Relaxed structures from a DFT study of a neutral Sb atom on As's site in clean GaAs(001)-c(4×4)β

They can include metastable forms and reference structures, such as a clean host or a free molecule. Learned potentials proposed many of the starting structures, and made any amorphous part.

A slab (As61Ga48H12Sb), relaxed in r2SCAN+rVV10 with the first 28 atoms held:
122
Lattice="11.2954 0 0 0 11.2954 0 0 0 32.5" pbc="T T F"
H 3.413 0.589 6
H 9.061 0.589 6
H 5.058 2.235 6
H 10.706 2.235 6
H 0.589 3.413 6
H 6.237 3.413 6
H 3.413 6.237 6
H 9.061 6.237 6
H 5.058 7.882 6
H 10.706 7.882 6
H 0.589 9.061 6
H 6.237 9.061 6
As 4.236 1.412 6.994
As 9.883 1.412 6.994
As 1.412 4.236 6.994
As 7.06 4.236 6.994
As 4.236 7.06 6.994
As 9.883 7.06 6.994
As 1.412 9.883 6.994
As 7.06 9.883 6.994
Ga 0 0 8.406
Ga 5.648 0 8.406
Ga 2.824 2.824 8.406
Ga 8.472 2.824 8.406
Ga 0 5.648 8.406
Ga 5.648 5.648 8.406
Ga 2.824 8.472 8.406
Ga 8.472 8.472 8.406
As 1.423 1.374 9.817
As 7.071 1.373 9.816
As 4.197 4.246 9.822
As 9.845 4.247 9.814
As 1.423 7.021 9.818
As 7.07 7.021 9.815
As 4.197 9.895 9.815
As 9.845 9.895 9.822
Ga 5.612 2.782 11.201
Ga 11.257 2.788 11.195
Ga 5.609 8.434 11.192
Ga 11.26 8.432 11.202
Ga 2.748 5.575 11.268
Ga 8.398 5.574 11.258
Ga 2.75 11.22 11.261
Ga 8.396 11.225 11.266
As 4.193 1.359 12.621
As 9.837 1.375 12.621
As 4.194 7.019 12.619
As 9.836 7.01 12.619
As 1.339 4.17 12.666
As 6.999 4.17 12.661
As 1.352 9.817 12.667
As 6.987 9.816 12.661
Ga 2.779 2.758 14.045
Ga 5.59 5.602 14.045
Ga 8.423 8.411 14.045
Ga 11.234 11.255 14.045
Ga 8.434 2.775 14.062
Ga 11.224 5.598 14.061
Ga 2.79 8.414 14.061
Ga 5.58 11.237 14.062
As 4.181 4.185 15.447
As 9.826 9.834 15.447
As 1.362 1.355 15.458
As 7.01 1.355 15.45
As 9.826 4.191 15.502
As 1.362 7.003 15.454
As 7.01 7.003 15.459
As 4.181 9.828 15.502
Ga 5.591 2.765 16.85
Ga 11.265 2.766 16.891
Ga 2.761 5.58 16.861
Ga 8.403 5.618 16.907
Ga 5.608 8.392 16.898
Ga 11.251 8.431 16.852
Ga 2.747 11.245 16.899
Ga 8.42 11.246 16.859
As 9.855 1.327 18.28
As 4.159 1.391 18.28
As 1.39 4.176 18.307
As 6.979 4.172 18.278
As 4.152 6.977 18.292
As 9.863 7.037 18.292
As 1.323 9.833 18.307
As 7.03 9.836 18.279
Ga 8.48 2.808 19.632
Ga 5.532 11.203 19.633
Ga 5.51 5.512 19.708
Ga 11.275 5.608 19.693
Ga 2.737 8.403 19.693
Ga 8.502 8.498 19.708
Ga 2.771 2.767 19.776
Ga 11.24 11.244 19.776
As 7.006 7.005 20.906
As 9.916 4.138 21.055
As 4.094 9.874 21.055
As 1.358 1.357 21.171
Sb 7.006 1.357 21.211
As 1.359 7.005 21.154
As 4.125 4.166 21.293
As 9.886 9.845 21.294
Ga 8.405 5.583 22.235
Ga 5.605 8.429 22.235
Ga 11.258 2.77 22.621
Ga 2.753 11.24 22.622
Ga 2.562 5.515 22.666
Ga 0.154 8.494 22.666
Ga 8.617 0.075 22.794
Ga 5.394 2.64 22.792
As 7.053 4.319 23.806
As 9.697 6.937 23.773
As 4.315 7.073 23.773
As 6.958 9.692 23.806
As 1.276 4.109 24.209
As 1.44 9.9 24.209
As 4.013 1.257 24.276
As 9.998 1.459 24.276
As 6.095 6.113 25.248
As 7.917 7.899 25.249
As 8.812 3.378 25.31
As 10.635 5.216 25.295
As 3.377 8.794 25.295
As 5.199 10.632 25.31

A slab (As61Ga48H12Sb), relaxed in r2SCAN+rVV10 with the first 28 atoms held:
122
Lattice="11.2954 0 0 0 11.2954 0 0 0 32.5" pbc="T T F"
H 3.413 0.589 6
H 9.061 0.589 6
H 5.058 2.235 6
H 10.706 2.235 6
H 0.589 3.413 6
H 6.237 3.413 6
H 3.413 6.237 6
H 9.061 6.237 6
H 5.058 7.882 6
H 10.706 7.882 6
H 0.589 9.061 6
H 6.237 9.061 6
As 4.236 1.412 6.994
As 9.883 1.412 6.994
As 1.412 4.236 6.994
As 7.06 4.236 6.994
As 4.236 7.06 6.994
As 9.883 7.06 6.994
As 1.412 9.883 6.994
As 7.06 9.883 6.994
Ga 0 0 8.406
Ga 5.648 0 8.406
Ga 2.824 2.824 8.406
Ga 8.472 2.824 8.406
Ga 0 5.648 8.406
Ga 5.648 5.648 8.406
Ga 2.824 8.472 8.406
Ga 8.472 8.472 8.406
As 1.423 1.373 9.813
As 7.07 1.373 9.82
As 4.197 4.246 9.822
As 9.845 4.246 9.814
As 1.423 7.021 9.821
As 7.071 7.021 9.812
As 4.197 9.895 9.814
As 9.845 9.894 9.822
Ga 5.611 2.785 11.205
Ga 11.259 2.785 11.191
Ga 5.61 8.433 11.189
Ga 11.258 8.432 11.205
Ga 2.748 5.574 11.271
Ga 8.396 5.574 11.256
Ga 2.748 11.222 11.257
Ga 8.396 11.222 11.271
As 4.185 1.361 12.621
As 9.844 1.373 12.62
As 4.197 7.021 12.619
As 9.832 7.008 12.62
As 1.339 4.163 12.664
As 6.999 4.176 12.664
As 1.351 9.823 12.665
As 6.987 9.81 12.663
Ga 2.774 2.758 14.054
Ga 8.44 2.776 14.054
Ga 5.593 5.61 14.053
Ga 11.22 5.59 14.054
Ga 2.793 8.423 14.054
Ga 8.42 8.403 14.053
Ga 5.573 11.236 14.054
Ga 11.239 11.255 14.055
As 7.01 1.355 15.425
As 4.181 4.188 15.447
As 1.362 7.003 15.426
As 9.824 9.831 15.447
As 1.362 1.355 15.481
As 9.825 4.187 15.504
As 7.01 7.003 15.486
As 4.181 9.831 15.504
Ga 5.605 2.764 16.832
Ga 2.758 5.599 16.841
Ga 11.253 8.411 16.833
Ga 8.405 11.247 16.841
Ga 11.252 2.764 16.91
Ga 8.405 5.6 16.926
Ga 5.606 8.41 16.918
Ga 2.759 11.246 16.918
As 9.807 1.324 18.28
As 4.206 1.394 18.279
As 6.977 4.145 18.298
As 1.392 4.203 18.287
As 4.148 6.979 18.292
As 9.865 7.033 18.292
As 1.321 9.805 18.287
As 7.031 9.862 18.298
Ga 8.409 2.739 19.699
Ga 2.846 2.842 19.708
Ga 5.513 5.515 19.702
Ga 11.269 5.603 19.7
Ga 2.742 8.406 19.7
Ga 8.497 8.494 19.702
Ga 11.165 11.168 19.709
Ga 5.601 11.271 19.699
As 7.006 7.005 20.89
As 9.875 4.135 21.051
As 4.135 9.875 21.051
Sb 1.358 1.357 21.2
As 7.006 1.357 21.17
As 1.358 7.004 21.171
As 4.168 4.168 21.299
As 9.842 9.843 21.299
Ga 8.403 5.604 22.228
Ga 5.607 8.405 22.227
Ga 8.516 0.158 22.686
Ga 5.495 2.556 22.685
Ga 11.159 2.852 22.707
Ga 2.557 5.493 22.686
Ga 0.158 8.516 22.686
Ga 2.851 11.157 22.708
As 7.059 4.315 23.776
As 9.694 6.95 23.774
As 4.316 7.059 23.773
As 6.951 9.695 23.776
As 4.139 1.234 24.264
As 9.871 1.48 24.264
As 1.234 4.138 24.265
As 1.48 9.871 24.265
As 6.096 6.098 25.224
As 7.915 7.913 25.224
As 8.754 3.421 25.337
As 10.59 5.26 25.337
As 3.421 8.75 25.336
As 5.257 10.588 25.337

A slab (As61Ga48H12Sb), relaxed in r2SCAN+rVV10 with the first 28 atoms held:
122
Lattice="11.2954 0 0 0 11.2954 0 0 0 32.5" pbc="T T F"
H 3.413 0.589 6
H 9.061 0.589 6
H 5.058 2.235 6
H 10.706 2.235 6
H 0.589 3.413 6
H 6.237 3.413 6
H 3.413 6.237 6
H 9.061 6.237 6
H 5.058 7.882 6
H 10.706 7.882 6
H 0.589 9.061 6
H 6.237 9.061 6
As 4.236 1.412 6.994
As 9.883 1.412 6.994
As 1.412 4.236 6.994
As 7.06 4.236 6.994
As 4.236 7.06 6.994
As 9.883 7.06 6.994
As 1.412 9.883 6.994
As 7.06 9.883 6.994
Ga 0 0 8.406
Ga 5.648 0 8.406
Ga 2.824 2.824 8.406
Ga 8.472 2.824 8.406
Ga 0 5.648 8.406
Ga 5.648 5.648 8.406
Ga 2.824 8.472 8.406
Ga 8.472 8.472 8.406
As 1.422 1.372 9.817
As 7.069 1.376 9.819
As 4.2 4.245 9.821
As 9.842 4.248 9.813
As 1.423 7.022 9.82
As 7.072 7.018 9.813
As 4.196 9.894 9.815
As 9.846 9.895 9.822
Ga 5.609 2.783 11.208
Ga 11.251 2.785 11.189
Ga 5.608 8.427 11.186
Ga 11.261 8.435 11.206
Ga 2.754 5.576 11.265
Ga 8.399 5.575 11.262
Ga 2.749 11.219 11.263
Ga 8.399 11.229 11.265
As 4.187 1.358 12.627
As 9.84 1.375 12.628
As 1.338 4.168 12.648
As 4.197 7.019 12.624
As 9.837 7.012 12.624
As 6.989 9.811 12.644
As 6.998 4.174 12.668
As 1.352 9.819 12.675
Ga 2.755 2.757 14.041
Ga 11.239 5.597 14.05
Ga 8.422 8.423 14.041
Ga 5.58 11.219 14.047
Ga 8.431 2.777 14.066
Ga 5.594 5.607 14.058
Ga 2.792 8.414 14.068
Ga 11.239 11.258 14.06
As 7.009 1.328 15.431
As 4.153 4.186 15.43
As 1.361 1.355 15.489
As 9.849 4.192 15.488
As 1.363 7.003 15.458
As 7.012 7.029 15.468
As 4.182 9.829 15.509
As 9.827 9.835 15.456
Ga 5.515 2.691 16.784
Ga 11.252 2.769 16.921
Ga 2.758 5.582 16.873
Ga 8.478 5.677 16.867
Ga 5.608 8.413 16.927
Ga 11.265 8.441 16.861
Ga 2.752 11.233 16.928
Ga 8.423 11.246 16.872
As 9.858 1.304 18.317
As 4.159 1.371 18.314
Sb 6.978 4.143 18.323
As 1.389 4.179 18.322
As 4.128 7.004 18.307
As 9.889 7.058 18.309
As 1.325 9.831 18.325
As 7.031 9.863 18.311
Ga 11.27 5.598 19.714
Ga 2.734 8.42 19.716
Ga 8.5 8.503 19.715
Ga 5.601 11.269 19.711
Ga 8.493 2.661 19.8
Ga 2.767 2.769 19.788
Ga 5.422 5.58 19.799
Ga 11.252 11.232 19.793
As 7.001 7.03 20.939
As 9.93 4.114 21.102
As 4.116 9.899 21.066
As 7.009 1.324 21.218
As 1.358 1.36 21.193
As 1.357 7.002 21.187
As 4.111 4.148 21.335
As 9.862 9.863 21.303
Ga 8.414 5.589 22.239
Ga 5.599 8.446 22.265
Ga 2.766 11.246 22.631
Ga 8.522 0.127 22.72
Ga 5.492 2.569 22.694
Ga 11.274 2.771 22.67
Ga 2.545 5.494 22.72
Ga 0.142 8.514 22.687
As 7.062 4.305 23.782
As 9.697 6.941 23.786
As 4.303 7.074 23.783
As 6.943 9.709 23.826
As 4.085 1.268 24.23
As 9.924 1.449 24.243
As 1.446 9.919 24.222
As 1.269 4.103 24.28
As 6.088 6.094 25.231
As 7.907 7.896 25.247
As 8.788 3.377 25.309
As 10.61 5.216 25.323
As 3.372 8.798 25.31
As 5.196 10.637 25.329

A slab (As61Ga48H12Sb), relaxed in r2SCAN+rVV10 with the first 28 atoms held:
122
Lattice="11.2954 0 0 0 11.2954 0 0 0 32.5" pbc="T T F"
H 3.413 0.589 6
H 9.061 0.589 6
H 5.058 2.235 6
H 10.706 2.235 6
H 0.589 3.413 6
H 6.237 3.413 6
H 3.413 6.237 6
H 9.061 6.237 6
H 5.058 7.882 6
H 10.706 7.882 6
H 0.589 9.061 6
H 6.237 9.061 6
As 4.236 1.412 6.994
As 9.883 1.412 6.994
As 1.412 4.236 6.994
As 7.06 4.236 6.994
As 4.236 7.06 6.994
As 9.883 7.06 6.994
As 1.412 9.883 6.994
As 7.06 9.883 6.994
Ga 0 0 8.406
Ga 5.648 0 8.406
Ga 2.824 2.824 8.406
Ga 8.472 2.824 8.406
Ga 0 5.648 8.406
Ga 5.648 5.648 8.406
Ga 2.824 8.472 8.406
Ga 8.472 8.472 8.406
As 1.426 1.372 9.815
As 7.067 1.374 9.819
As 4.198 4.243 9.821
As 9.845 4.248 9.815
As 1.422 7.02 9.82
As 7.072 7.022 9.814
As 4.195 9.898 9.813
As 9.845 9.893 9.822
Ga 5.611 2.785 11.208
Ga 11.263 2.788 11.189
Ga 5.611 8.441 11.186
Ga 11.258 8.432 11.207
Ga 2.746 5.568 11.265
Ga 8.399 5.575 11.26
Ga 2.749 11.219 11.265
Ga 8.391 11.221 11.265
As 4.189 1.36 12.628
As 9.841 1.373 12.603
As 4.195 7.021 12.598
As 9.834 7.01 12.628
As 1.339 4.166 12.671
As 7 4.176 12.668
As 1.35 9.816 12.671
As 6.987 9.813 12.668
Ga 8.452 2.774 14.047
Ga 5.591 5.629 14.038
Ga 2.791 8.398 14.049
Ga 11.222 11.257 14.041
Ga 2.774 2.754 14.059
Ga 11.224 5.595 14.068
Ga 8.42 8.406 14.06
Ga 5.578 11.239 14.066
As 7.038 1.355 15.432
As 4.18 4.215 15.428
As 1.336 1.353 15.466
As 9.825 4.188 15.509
As 1.362 7.001 15.458
As 7.01 7.004 15.489
As 4.18 9.804 15.486
As 9.825 9.833 15.456
Ga 5.665 2.842 16.78
Ga 11.247 2.766 16.921
Ga 2.759 5.583 16.873
Ga 8.415 5.612 16.934
Ga 5.606 8.406 16.927
Ga 11.24 8.415 16.861
Ga 2.688 11.168 16.857
Ga 8.425 11.247 16.873
As 9.832 1.327 18.316
Sb 4.183 1.397 18.319
As 1.364 4.2 18.325
As 7 4.169 18.311
As 4.15 6.978 18.306
As 9.862 7.032 18.308
As 1.299 9.805 18.324
As 7.055 9.837 18.313
Ga 8.414 2.739 19.713
Ga 5.506 5.511 19.716
Ga 11.253 5.609 19.718
Ga 2.745 8.406 19.712
Ga 8.514 8.489 19.722
Ga 5.679 11.195 19.792
Ga 11.237 11.245 19.789
Ga 2.693 2.846 19.87
As 7.004 7.003 20.918
As 9.894 4.111 21.073
As 4.118 9.869 21.09
As 1.328 1.359 21.218
As 7.037 1.354 21.216
As 1.359 7.003 21.185
As 4.144 4.178 21.333
As 9.865 9.867 21.306
Ga 8.413 5.587 22.245
Ga 5.591 8.395 22.266
Ga 2.767 11.246 22.635
Ga 8.541 0.149 22.723
Ga 5.49 2.567 22.688
Ga 11.225 2.762 22.663
Ga 2.566 5.511 22.718
Ga 0.151 8.519 22.686
As 7.063 4.306 23.792
As 9.702 6.945 23.781
As 4.305 7.067 23.822
As 6.946 9.702 23.788
As 4.091 1.268 24.228
As 1.258 4.098 24.24
As 1.45 9.919 24.229
As 9.923 1.453 24.277
As 7.917 7.912 25.237
As 8.79 3.394 25.325
As 10.624 5.224 25.314
As 6.108 6.095 25.253
As 3.383 8.813 25.324
As 5.218 10.637 25.309

A slab (As61Ga48H12Sb), relaxed in r2SCAN+rVV10 with the first 28 atoms held:
122
Lattice="11.2954 0 0 0 11.2954 0 0 0 32.5" pbc="T T F"
H 3.413 0.589 6
H 9.061 0.589 6
H 5.058 2.235 6
H 10.706 2.235 6
H 0.589 3.413 6
H 6.237 3.413 6
H 3.413 6.237 6
H 9.061 6.237 6
H 5.058 7.882 6
H 10.706 7.882 6
H 0.589 9.061 6
H 6.237 9.061 6
As 4.236 1.412 6.994
As 9.883 1.412 6.994
As 1.412 4.236 6.994
As 7.06 4.236 6.994
As 4.236 7.06 6.994
As 9.883 7.06 6.994
As 1.412 9.883 6.994
As 7.06 9.883 6.994
Ga 0 0 8.406
Ga 5.648 0 8.406
Ga 2.824 2.824 8.406
Ga 8.472 2.824 8.406
Ga 0 5.648 8.406
Ga 5.648 5.648 8.406
Ga 2.824 8.472 8.406
Ga 8.472 8.472 8.406
As 1.422 1.373 9.821
As 7.071 1.373 9.808
As 4.196 4.244 9.825
As 9.845 4.247 9.818
As 1.424 7.02 9.807
As 7.07 7.021 9.817
As 4.197 9.895 9.818
As 9.847 9.895 9.824
Ga 5.609 2.768 11.196
Ga 11.256 2.787 11.203
Ga 5.611 8.432 11.197
Ga 11.276 8.435 11.195
Ga 2.732 5.571 11.261
Ga 8.396 5.575 11.263
Ga 2.751 11.22 11.268
Ga 8.399 11.238 11.262
As 4.189 1.358 12.635
As 9.841 1.375 12.635
As 4.169 7.019 12.606
As 9.862 7.009 12.605
As 6.998 4.148 12.651
As 1.337 4.166 12.679
As 1.354 9.82 12.679
As 6.989 9.837 12.651
Ga 5.517 5.535 13.993
Ga 8.498 8.477 13.992
Ga 2.762 2.744 14.069
Ga 8.432 2.772 14.08
Ga 11.224 5.597 14.079
Ga 2.789 8.415 14.079
Ga 5.581 11.24 14.079
Ga 11.252 11.268 14.069
As 1.362 1.355 15.504
As 7.01 1.355 15.47
As 4.157 4.163 15.468
As 9.847 4.166 15.525
As 1.362 7.003 15.471
Sb 7.011 7.002 15.507
As 4.16 9.852 15.525
As 9.85 9.856 15.468
Ga 5.59 2.762 16.874
Ga 11.261 2.756 16.935
Ga 2.757 5.583 16.882
Ga 11.255 8.427 16.874
Ga 8.422 11.248 16.882
Ga 2.751 11.254 16.944
Ga 8.481 5.524 17.031
Ga 5.532 8.485 17.021
As 9.832 1.325 18.33
As 4.182 1.392 18.329
As 1.391 4.178 18.336
As 4.121 6.98 18.346
As 9.895 7.032 18.347
As 1.323 9.829 18.337
As 6.979 4.116 18.354
As 7.031 9.891 18.353
Ga 8.412 2.719 19.747
Ga 5.509 5.51 19.729
Ga 11.289 5.6 19.747
Ga 2.724 8.409 19.746
Ga 8.503 8.499 19.729
Ga 5.599 11.29 19.746
Ga 2.773 2.769 19.798
Ga 11.239 11.241 19.798
As 7.006 7.005 20.922
As 9.899 4.112 21.077
As 4.112 9.898 21.077
As 1.358 1.357 21.193
As 7.006 1.356 21.224
As 1.359 7.004 21.225
As 4.147 4.146 21.312
As 9.864 9.864 21.312
Ga 8.418 5.59 22.249
Ga 5.594 8.42 22.248
Ga 11.249 2.763 22.642
Ga 2.763 11.246 22.643
Ga 8.522 0.138 22.711
Ga 5.489 2.575 22.71
Ga 2.577 5.487 22.711
Ga 0.139 8.521 22.71
As 7.067 4.309 23.796
As 9.701 6.942 23.794
As 4.312 7.067 23.793
As 6.944 9.7 23.796
As 4.086 1.267 24.24
As 9.925 1.447 24.241
As 1.268 4.085 24.241
As 1.448 9.923 24.241
As 6.101 6.101 25.245
As 7.912 7.91 25.246
As 8.802 3.381 25.314
As 10.632 5.212 25.314
As 3.381 8.797 25.313
As 5.21 10.629 25.314

A slab (As61Ga48H12Sb), relaxed in r2SCAN+rVV10 with the first 28 atoms held:
122
Lattice="11.2954 0 0 0 11.2954 0 0 0 32.5" pbc="T T F"
H 3.413 0.589 6
H 9.061 0.589 6
H 5.058 2.235 6
H 10.706 2.235 6
H 0.589 3.413 6
H 6.237 3.413 6
H 3.413 6.237 6
H 9.061 6.237 6
H 5.058 7.882 6
H 10.706 7.882 6
H 0.589 9.061 6
H 6.237 9.061 6
As 4.236 1.412 6.994
As 9.883 1.412 6.994
As 1.412 4.236 6.994
As 7.06 4.236 6.994
As 4.236 7.06 6.994
As 9.883 7.06 6.994
As 1.412 9.883 6.994
As 7.06 9.883 6.994
Ga 0 0 8.406
Ga 5.648 0 8.406
Ga 2.824 2.824 8.406
Ga 8.472 2.824 8.406
Ga 0 5.648 8.406
Ga 5.648 5.648 8.406
Ga 2.824 8.472 8.406
Ga 8.472 8.472 8.406
As 1.421 1.373 9.819
As 7.07 1.373 9.824
As 4.197 4.246 9.825
As 9.845 4.248 9.802
As 1.423 7.021 9.824
As 7.071 7.023 9.816
As 4.196 9.896 9.802
As 9.845 9.894 9.827
Ga 5.608 2.786 11.21
Ga 11.241 2.786 11.186
Ga 8.413 5.576 11.249
Ga 11.26 8.432 11.212
Ga 5.611 8.451 11.182
Ga 2.749 5.572 11.276
Ga 2.747 11.205 11.252
Ga 8.396 11.224 11.278
As 4.187 1.334 12.611
As 9.839 1.373 12.635
As 4.195 7.048 12.605
As 9.835 7.011 12.632
As 1.313 4.166 12.655
As 7.023 4.176 12.652
As 1.35 9.818 12.679
As 6.989 9.813 12.675
Ga 2.698 2.681 13.996
Ga 5.667 5.687 13.993
Ga 8.434 2.775 14.079
Ga 11.219 5.596 14.079
Ga 2.791 8.418 14.078
Ga 8.433 8.417 14.069
Ga 5.579 11.236 14.078
Ga 11.227 11.245 14.07
As 1.337 1.332 15.503
As 7.033 1.331 15.471
Sb 4.179 4.189 15.471
As 9.823 4.188 15.523
As 1.337 7.028 15.472
As 7.033 7.027 15.504
As 4.181 9.83 15.522
As 9.826 9.833 15.472
Ga 11.246 2.769 16.933
Ga 8.405 5.599 16.947
Ga 5.604 8.412 16.938
Ga 11.24 8.44 16.88
Ga 2.762 11.241 16.941
Ga 8.433 11.235 16.888
Ga 5.665 2.688 16.951
Ga 2.68 5.66 16.962
As 9.832 1.328 18.332
As 4.146 7.008 18.348
As 9.862 7.032 18.322
As 1.325 9.831 18.339
As 7.028 9.86 18.328
As 4.183 1.364 18.355
As 7.004 4.144 18.354
As 1.36 4.181 18.363
Ga 8.43 2.741 19.749
Ga 5.504 5.508 19.729
Ga 11.246 5.599 19.748
Ga 2.743 8.429 19.749
Ga 8.5 8.498 19.727
Ga 5.596 11.25 19.747
Ga 2.771 2.769 19.802
Ga 11.241 11.245 19.8
As 7.003 7.003 20.923
As 9.895 4.114 21.108
As 4.112 9.898 21.108
As 1.358 1.359 21.2
As 7.006 1.353 21.199
As 1.353 7.006 21.2
As 4.146 4.147 21.312
As 9.863 9.864 21.308
Ga 8.405 5.592 22.261
Ga 5.593 8.41 22.26
Ga 8.52 0.144 22.701
Ga 5.491 2.566 22.699
Ga 11.255 2.762 22.658
Ga 2.565 5.491 22.701
Ga 0.143 8.521 22.701
Ga 2.76 11.255 22.659
As 7.06 4.305 23.802
As 9.699 6.945 23.795
As 4.305 7.062 23.799
As 6.944 9.702 23.797
As 4.092 1.273 24.248
As 9.919 1.444 24.244
As 1.272 4.093 24.249
As 1.443 9.919 24.245
As 7.91 7.91 25.248
As 8.799 3.38 25.316
As 10.628 5.214 25.316
As 6.095 6.099 25.251
As 3.378 8.797 25.316
As 5.21 10.628 25.315

A slab (As61Ga48H12Sb), relaxed in r2SCAN+rVV10 with the first 28 atoms held:
122
Lattice="11.2954 0 0 0 11.2954 0 0 0 32.5" pbc="T T F"
H 3.413 0.589 6
H 9.061 0.589 6
H 5.058 2.235 6
H 10.706 2.235 6
H 0.589 3.413 6
H 6.237 3.413 6
H 3.413 6.237 6
H 9.061 6.237 6
H 5.058 7.882 6
H 10.706 7.882 6
H 0.589 9.061 6
H 6.237 9.061 6
As 4.236 1.412 6.994
As 9.883 1.412 6.994
As 1.412 4.236 6.994
As 7.06 4.236 6.994
As 4.236 7.06 6.994
As 9.883 7.06 6.994
As 1.412 9.883 6.994
As 7.06 9.883 6.994
Ga 0 0 8.406
Ga 5.648 0 8.406
Ga 2.824 2.824 8.406
Ga 8.472 2.824 8.406
Ga 0 5.648 8.406
Ga 5.648 5.648 8.406
Ga 2.824 8.472 8.406
Ga 8.472 8.472 8.406
As 1.422 1.373 9.82
As 7.068 1.373 9.823
As 4.197 4.247 9.81
As 9.845 4.246 9.818
As 1.423 7.023 9.822
As 7.07 7.021 9.818
As 4.197 9.894 9.82
As 9.844 9.896 9.81
Ga 5.594 2.783 11.195
Ga 11.256 2.788 11.2
Ga 5.61 8.433 11.2
Ga 11.26 8.45 11.195
Ga 2.763 5.576 11.262
Ga 8.398 5.572 11.263
Ga 2.749 11.222 11.268
Ga 8.394 11.207 11.262
As 9.84 1.348 12.61
As 4.187 1.36 12.635
As 4.197 7.021 12.631
As 9.834 7.037 12.605
As 1.363 4.169 12.655
As 6.972 4.173 12.651
As 1.353 9.82 12.678
As 6.986 9.811 12.675
Ga 8.36 2.701 14.002
Ga 11.294 5.673 14.002
Ga 2.774 2.757 14.071
Ga 5.589 5.608 14.071
Ga 2.803 8.428 14.077
Ga 8.422 8.407 14.07
Ga 5.568 11.227 14.077
Ga 11.239 11.254 14.071
As 1.385 1.332 15.503
As 6.986 1.333 15.47
As 4.179 4.186 15.467
Sb 9.822 4.191 15.531
As 1.385 7.026 15.471
As 6.987 7.026 15.505
As 4.182 9.83 15.524
As 9.826 9.833 15.467
Ga 5.585 2.767 16.873
Ga 2.761 5.581 16.882
Ga 5.595 8.421 16.941
Ga 11.25 8.431 16.874
Ga 2.773 11.232 16.944
Ga 8.424 11.244 16.882
Ga 0.031 2.691 17.012
Ga 8.325 5.68 17.032
As 4.182 1.392 18.329
As 4.148 6.979 18.32
As 9.862 7.063 18.346
As 1.323 9.829 18.336
As 7.032 9.863 18.327
As 9.834 1.297 18.355
As 6.947 4.149 18.352
As 1.419 4.177 18.362
Ga 8.413 2.742 19.724
Ga 11.266 5.599 19.724
Ga 2.741 8.408 19.722
Ga 5.6 11.272 19.722
Ga 2.79 2.767 19.821
Ga 5.486 5.509 19.751
Ga 8.504 8.522 19.75
Ga 11.24 11.224 19.821
As 7.004 7.007 20.922
As 9.896 4.115 21.073
As 4.113 9.897 21.07
As 1.36 1.355 21.2
As 7.006 1.358 21.194
As 1.357 7.004 21.194
As 4.146 4.146 21.34
As 9.864 9.865 21.34
Ga 8.416 5.592 22.247
Ga 5.592 8.421 22.247
Ga 11.245 2.765 22.642
Ga 2.767 11.242 22.643
Ga 8.516 0.156 22.707
Ga 5.5 2.565 22.707
Ga 2.56 5.493 22.708
Ga 0.149 8.511 22.708
As 7.071 4.306 23.795
As 9.704 6.939 23.792
As 4.305 7.069 23.789
As 6.941 9.706 23.792
As 4.093 1.261 24.238
As 9.918 1.456 24.242
As 1.259 4.092 24.242
As 1.454 9.915 24.239
As 6.098 6.101 25.236
As 7.912 7.912 25.237
As 8.798 3.386 25.321
As 10.626 5.215 25.321
As 3.384 8.794 25.317
As 5.213 10.626 25.317
